Relaxed surfaces of B4C36Zr21Sc15 (P4/mmm)

Miller indices refer to the conventional cell with roughly a = 6.7 Å, c = 21.8 Å. A slab's termination, or an adsorbate's site, needn't be the most stable one. Unless it was free, the lattice is the bulk crystal's, which may come from another functional.

A (001) slab (4 B, 36 C, 15 Sc and 21 Zr atoms), relaxed in r2SCAN with the first 44 atoms held:
76
Lattice="6.6503 0 0 0 6.6503 0 0 0 34.5953" pbc="T T F"
Zr 1.673 1.673 12.166
Zr 4.977 1.673 12.166
Zr 1.673 4.977 12.166
Zr 4.977 4.977 12.166
C 0 0 12.315
C 3.325 0 12.253
C 0 3.325 12.253
C 3.325 3.325 12.27
Sc 3.325 0 14.444
Sc 0 3.325 14.444
Zr 0 0 14.453
Sc 3.325 3.325 14.468
C 1.659 1.659 14.656
C 4.991 1.659 14.656
C 1.659 4.991 14.656
C 4.991 4.991 14.656
B 1.645 1.645 16.127
B 5.005 1.645 16.127
B 1.645 5.005 16.127
B 5.005 5.005 16.127
C 1.659 1.659 17.598
C 4.991 1.659 17.598
C 1.659 4.991 17.598
C 4.991 4.991 17.598
Zr 0 0 17.801
Sc 3.325 0 17.81
Sc 0 3.325 17.81
Sc 3.325 3.325 17.787
C 0 0 19.939
C 3.325 0 20.001
C 0 3.325 20.001
C 3.325 3.325 19.984
Zr 1.673 1.673 20.088
Zr 4.977 1.673 20.088
Zr 1.673 4.977 20.088
Zr 4.977 4.977 20.088
C 1.662 1.662 22.345
C 4.988 1.662 22.345
C 1.662 4.988 22.345
C 4.988 4.988 22.345
Zr 3.325 0 22.446
Zr 0 3.325 22.446
Zr 0 0 22.459
Zr 3.325 3.325 22.454
Sc 1.663 1.663 7.516
Sc 4.988 1.663 7.516
Sc 1.663 4.988 7.516
Sc 4.988 4.988 7.516
C 0 0 7.574
C 3.325 0 7.567
C 0 3.325 7.567
C 3.325 3.325 7.571
Zr 0 0 9.788
Zr 3.325 0 9.802
Zr 0 3.325 9.802
Zr 3.325 3.325 9.796
C 1.66 1.66 9.913
C 4.99 1.66 9.913
C 1.66 4.99 9.913
C 4.99 4.99 9.913
C 0 0 24.675
Sc 1.656 1.656 24.741
Sc 4.994 1.656 24.741
C 3.325 3.325 24.724
Sc 1.656 4.994 24.741
Sc 4.994 4.994 24.741
C 3.325 0 24.76
C 0 3.325 24.76
Sc 0 0 27.009
Zr 3.325 0 27.022
C 1.684 1.684 27.047
C 4.966 1.684 27.047
Zr 0 3.325 27.022
Zr 3.325 3.325 27
C 1.684 4.966 27.047
C 4.966 4.966 27.047
